Relaxed crystal structures

HfTi2C2Bi2 (R-3m), relaxed in r2SCAN:
{"group": "R-3m", "cell": {"a": 3.263, "c": 41.518}, "sites": [["Hf", "3a", 0, 0, 0], ["Ti", "6c", 0, 0, 0.3917], ["C", "6c", 0, 0, 0.2998], ["Bi", "6c", 0, 0, 0.1163]]}

HfTi2Pb2C2 (R-3m), relaxed in r2SCAN:
{"group": "R-3m", "cell": {"a": 3.232, "c": 40.665}, "sites": [["Hf", "3a", 0, 0, 0], ["Ti", "6c", 0, 0, 0.3929], ["C", "6c", 0, 0, 0.2986], ["Pb", "6c", 0, 0, 0.1232]]}

HfTi2In2C2 (R-3m), relaxed in r2SCAN:
{"group": "R-3m", "cell": {"a": 3.217, "c": 36.797}, "sites": [["Hf", "3a", 0, 0, 0], ["Ti", "6c", 0, 0, 0.3989], ["C", "6c", 0, 0, 0.2947], ["In", "6c", 0, 0, 0.131]]}

HfTi2Hg2C2 (R-3m), relaxed in r2SCAN:
{"group": "R-3m", "cell": {"a": 3.202, "c": 35.898}, "sites": [["Hf", "3a", 0, 0, 0], ["Ti", "6c", 0, 0, 0.4011], ["C", "6c", 0, 0, 0.2938], ["Hg", "6c", 0, 0, 0.1317]]}

HfTi2Tl2C2 (R-3m), relaxed in r2SCAN:
{"group": "R-3m", "cell": {"a": 3.248, "c": 37.161}, "sites": [["Hf", "3a", 0, 0, 0], ["Ti", "6c", 0, 0, 0.3975], ["C", "6c", 0, 0, 0.2951], ["Tl", "6c", 0, 0, 0.1299]]}

HfTi2HgC2Bi (R3m), relaxed in r2SCAN:
{"group": "R3m", "cell": {"a": 3.258, "c": 37.426}, "sites": [["Hf", "3a", 0, 0, 0], ["Ti", "3a", 0, 0, 0.3972], ["Ti", "3a", 0, 0, 0.6026], ["C", "3a", 0, 0, 0.2959], ["C", "3a", 0, 0, 0.7046], ["Hg", "3a", 0, 0, 0.1234], ["Bi", "3a", 0, 0, 0.8707]]}

KHf2Ti3C4O2 (P-3m1), relaxed in r2SCAN:
{"group": "P-3m1", "cell": {"a": 3.165, "c": 16.305}, "sites": [["Ti", "1a", 0, 0, 0], ["C", "2d", "1/3", "2/3", 0.0758], ["Ti", "2d", "1/3", "2/3", 0.8527], ["C", "2c", 0, 0, 0.2281], ["Hf", "2d", "1/3", "2/3", 0.3036], ["O", "2d", "1/3", "2/3", 0.6194], ["K", "1b", 0, 0, 0.5]]}

RbHf2Ti3C4O2 (P-3m1), relaxed in r2SCAN:
{"group": "P-3m1", "cell": {"a": 3.175, "c": 16.606}, "sites": [["Ti", "1a", 0, 0, 0], ["C", "2d", "1/3", "2/3", 0.0743], ["Ti", "2d", "1/3", "2/3", 0.8556], ["C", "2c", 0, 0, 0.2238], ["Hf", "2d", "1/3", "2/3", 0.2977], ["O", "2d", "1/3", "2/3", 0.627], ["Rb", "1b", 0, 0, 0.5]]}

RbHf6Ti9C12O6 (P-31m), relaxed in r2SCAN:
{"group": "P-31m", "cell": {"a": 5.449, "c": 17.055}, "sites": [["Ti", "1a", 0, 0, 0], ["Ti", "2c", "1/3", "2/3", 0], ["C", "6k", 0.3333, 0, 0.0727], ["Ti", "6k", 0.667, 0, 0.1437], ["C", "2e", 0, 0, 0.2184], ["C", "4h", "1/3", "2/3", 0.2185], ["Hf", "6k", 0.3343, 0, 0.2968], ["O", "6k", 0.6692, 0, 0.3601], ["Rb", "1b", 0, 0, 0.5]]}

Rb2Hf6Ti9C12O6 (P-31m), relaxed in r2SCAN:
{"group": "P-31m", "cell": {"a": 5.464, "c": 16.772}, "sites": [["Ti", "1a", 0, 0, 0], ["Ti", "2c", "1/3", "2/3", 0], ["C", "6k", 0.3333, 0, 0.0738], ["Ti", "6k", 0.6663, 0, 0.1446], ["C", "2e", 0, 0, 0.222], ["C", "4h", "1/3", "2/3", 0.222], ["Hf", "6k", 0.3324, 0, 0.2984], ["O", "6k", 0.6642, 0, 0.368], ["Rb", "2d", "1/3", "2/3", 0.5]]}

RbKHf6Ti9C12O6 (P312), relaxed in r2SCAN:
{"group": "P312", "cell": {"a": 5.46, "c": 16.632}, "sites": [["Ti", "1a", 0, 0, 0], ["Ti", "1c", "1/3", "2/3", 0], ["Ti", "1e", "2/3", "1/3", 0], ["C", "6l", 0.3333, 0, 0.0744], ["Ti", "6l", 0.6663, -0.0001, 0.1459], ["C", "2g", 0, 0, 0.2239], ["C", "2h", "1/3", "2/3", 0.2238], ["C", "2i", "2/3", "1/3", 0.2239], ["Hf", "6l", 0.3322, -0.0002, 0.301], ["O", "6l", 0.6626, -0.0021, 0.3713], ["K", "1d", "1/3", "2/3", 0.5], ["Rb", "1f", "2/3", "1/3", 0.5]]}

RbKHf6Ti9C12O6 (P312), relaxed in PBEsol:
{"group": "P312", "cell": {"a": 5.423, "c": 16.5}, "sites": [["Ti", "1a", 0, 0, 0], ["Ti", "1c", "1/3", "2/3", 0], ["Ti", "1e", "2/3", "1/3", 0], ["C", "6l", 0.3333, 0, 0.0741], ["Ti", "6l", 0.6663, -0.0001, 0.1458], ["C", "2g", 0, 0, 0.2229], ["C", "2h", "1/3", "2/3", 0.2229], ["C", "2i", "2/3", "1/3", 0.223], ["Hf", "6l", 0.3323, -0.0001, 0.301], ["O", "6l", 0.6629, -0.002, 0.3721], ["K", "1d", "1/3", "2/3", 0.5], ["Rb", "1f", "2/3", "1/3", 0.5]]}

RbKHf6Ti9C12O6 (P-6c2), relaxed in r2SCAN:
{"group": "P-6c2", "cell": {"a": 5.46, "c": 33.262}, "sites": [["Ti", "2a", 0, 0, 0], ["Ti", "2c", "1/3", "2/3", 0], ["Ti", "2e", "2/3", "1/3", 0], ["C", "12l", 0.3333, 0, 0.0372], ["Ti", "12l", 0.6662, -0.0001, 0.0729], ["C", "4g", 0, 0, 0.112], ["C", "4h", "1/3", "2/3", 0.1119], ["C", "4i", "2/3", "1/3", 0.112], ["Hf", "12l", 0.3323, -0.0002, 0.1505], ["O", "12l", 0.6627, -0.0021, 0.1857], ["K", "2d", "1/3", "2/3", 0.25], ["Rb", "2f", "2/3", "1/3", 0.25]]}

RbKHf6Ti9C12O6 (P-31m), relaxed in r2SCAN:
{"group": "P-31m", "cell": {"a": 5.46, "c": 33.226}, "sites": [["K", "2c", "1/3", "2/3", 0], ["O", "6k", 0.337, 0, 0.0617], ["Hf", "6k", 0.6678, 0, 0.0969], ["C", "2e", 0, 0, 0.1355], ["C", "4h", "1/3", "2/3", 0.1355], ["Ti", "6k", 0.3338, 0, 0.1745], ["C", "6k", 0.6667, 0, 0.2103], ["Ti", "2e", 0, 0, 0.2476], ["Ti", "4h", "1/3", "2/3", 0.2476], ["C", "6k", 0.3333, 0, 0.2848], ["Ti", "6k", 0.6663, 0, 0.3206], ["C", "2e", 0, 0, 0.3596], ["C", "4h", "1/3", "2/3", 0.3596], ["Hf", "6k", 0.3324, 0, 0.3982], ["O", "6k", 0.6642, 0, 0.4334], ["Rb", "2d", "1/3", "2/3", 0.5]]}
